Relaxed surfaces of VMoC (P3m1)

Miller indices refer to the conventional cell with roughly a = 3.0 Å, c = 4.6 Å. A slab's termination, or an adsorbate's site, needn't be the most stable one. Unless it was free, the lattice is the bulk crystal's, which may come from another functional.

A (01-11) slab (4 C, 4 Mo and 4 V atoms), relaxed in r2SCAN with the first 6 atoms held:
12
Lattice="2.9703 0 0 -1.4851 5.2368 0 0 0 21.6669" pbc="T T F"
C 0 3.848 6.066
Mo 1.485 2.391 6.266
V 1.485 5.185 6.435
Mo 0 3.658 8.281
C 1.485 5.151 8.423
V 1.485 1.265 8.646
Mo 1.485 4.912 10.543
C 1.485 1.173 10.676
V 0 2.539 10.817
Mo 1.485 1.076 12.708
V 1.485 3.842 12.866
C 0 2.513 13.009

A (01-11) slab (4 C, 4 Mo and 4 V atoms), relaxed in r2SCAN with the first 6 atoms held:
12
Lattice="2.9703 0 0 -1.4851 5.2368 0 0 0 21.6669" pbc="T T F"
C 0 2.49 6.129
V 1.485 3.821 6.282
Mo 1.485 1.048 6.454
V 0 2.529 8.281
C 1.485 1.178 8.503
Mo 1.485 4.922 8.646
V 1.486 1.279 10.559
Mo 0 3.643 10.818
C 1.485 5.148 10.753
V 1.485 5.146 12.722
Mo 1.484 2.361 12.879
C -0.001 3.81 13.065

A (01-11) slab with F added as an adsorbate (12 C, 1 F, 12 Mo and 12 V atoms), relaxed in r2SCAN with the first 18 atoms held:
37
Lattice="-4.4554 5.2368 0 -4.4554 -5.2368 0 0 0 21.6669" pbc="T T F"
C -4.455 -2.746 6.129
C -5.941 2.49 6.129
C -2.97 2.49 6.129
V -5.941 -1.415 6.282
V -2.97 -1.415 6.282
V -4.455 3.821 6.282
Mo -7.426 1.048 6.454
Mo -4.455 1.048 6.454
Mo -1.485 1.048 6.454
V -4.455 -2.708 8.281
V -5.941 2.529 8.281
V -2.97 2.529 8.281
C -7.426 1.178 8.503
C -4.455 1.178 8.503
C -1.485 1.178 8.503
Mo -5.941 -0.315 8.646
Mo -2.97 -0.315 8.646
Mo -4.455 4.922 8.646
V -4.455 1.274 10.542
V -7.425 1.287 10.569
V -1.486 1.287 10.569
C -5.94 -0.089 10.745
C -2.971 -0.089 10.745
Mo -7.426 -1.591 10.804
Mo -1.485 -1.591 10.804
C -4.455 5.145 10.758
Mo -4.455 -1.602 10.852
V -5.925 -0.082 12.703
V -2.986 -0.082 12.703
V -4.455 5.091 12.726
Mo -4.455 2.33 12.838
Mo -5.948 -2.843 12.961
Mo -2.962 -2.843 12.961
C -7.413 -1.449 13.044
C -1.498 -1.448 13.044
C -4.456 -1.369 13.085
F -4.455 -3.976 14.171

A (01-11) slab with F added as an adsorbate (12 C, 1 F, 12 Mo and 12 V atoms), relaxed in r2SCAN with the first 18 atoms held:
37
Lattice="-4.4554 5.2368 0 -4.4554 -5.2368 0 0 0 21.6669" pbc="T T F"
C -7.426 -1.389 6.066
C -4.455 -1.389 6.066
C -1.485 -1.389 6.066
Mo -5.941 -2.846 6.266
Mo -2.97 -2.846 6.266
Mo -4.455 2.391 6.266
V -5.941 -0.052 6.435
V -2.97 -0.052 6.435
V -4.455 5.185 6.435
Mo -7.426 -1.579 8.281
Mo -4.455 -1.579 8.281
Mo -1.485 -1.579 8.281
C -5.941 -0.086 8.423
C -2.97 -0.086 8.423
C -4.455 5.151 8.423
V -7.426 1.265 8.646
V -4.455 1.265 8.646
V -1.485 1.265 8.646
Mo -2.97 -0.331 10.527
Mo -5.947 -0.33 10.55
Mo -4.45 4.907 10.55
C -7.426 1.182 10.678
C -4.457 1.169 10.665
C -1.484 1.169 10.665
V -4.453 -2.697 10.819
V -5.943 2.54 10.818
V -2.97 2.538 10.82
Mo -4.457 1.048 12.685
Mo -1.484 1.048 12.685
Mo -7.426 1.113 12.712
V -2.97 -1.396 12.847
V -5.952 -1.43 12.945
V -4.445 3.807 12.945
C -4.472 -2.719 13.008
C -2.971 2.426 12.952
C -5.925 2.518 13.007
F -7.425 -0.481 14.152

A (01-11) slab with F added as an adsorbate (12 C, 1 F, 12 Mo and 12 V atoms), relaxed in r2SCAN with the first 18 atoms held:
37
Lattice="-4.4554 5.2368 0 -4.4554 -5.2368 0 0 0 21.6669" pbc="T T F"
C -7.426 -1.389 6.066
C -4.455 -1.389 6.066
C -1.485 -1.389 6.066
Mo -5.941 -2.846 6.266
Mo -2.97 -2.846 6.266
Mo -4.455 2.391 6.266
V -5.941 -0.052 6.435
V -2.97 -0.052 6.435
V -4.455 5.185 6.435
Mo -7.426 -1.579 8.281
Mo -4.455 -1.579 8.281
Mo -1.485 -1.579 8.281
C -5.941 -0.086 8.423
C -2.97 -0.086 8.423
C -4.455 5.151 8.423
V -7.426 1.265 8.646
V -4.455 1.265 8.646
V -1.485 1.265 8.646
Mo -2.97 -0.351 10.505
Mo -5.948 -0.337 10.528
Mo -4.448 4.9 10.528
C -7.426 1.167 10.676
C -4.46 1.162 10.664
C -1.48 1.162 10.664
V -2.97 2.516 10.812
V -4.445 -2.7 10.86
V -5.951 2.537 10.86
Mo -7.425 1.03 12.698
Mo -4.459 1.016 12.689
Mo -1.481 1.016 12.689
V -5.937 -1.443 12.849
V -4.459 3.793 12.849
C -4.456 -2.776 13.019
C -5.94 2.461 13.019
C -2.97 2.468 12.983
V -2.97 -1.45 13.313
F -2.97 -0.973 14.999
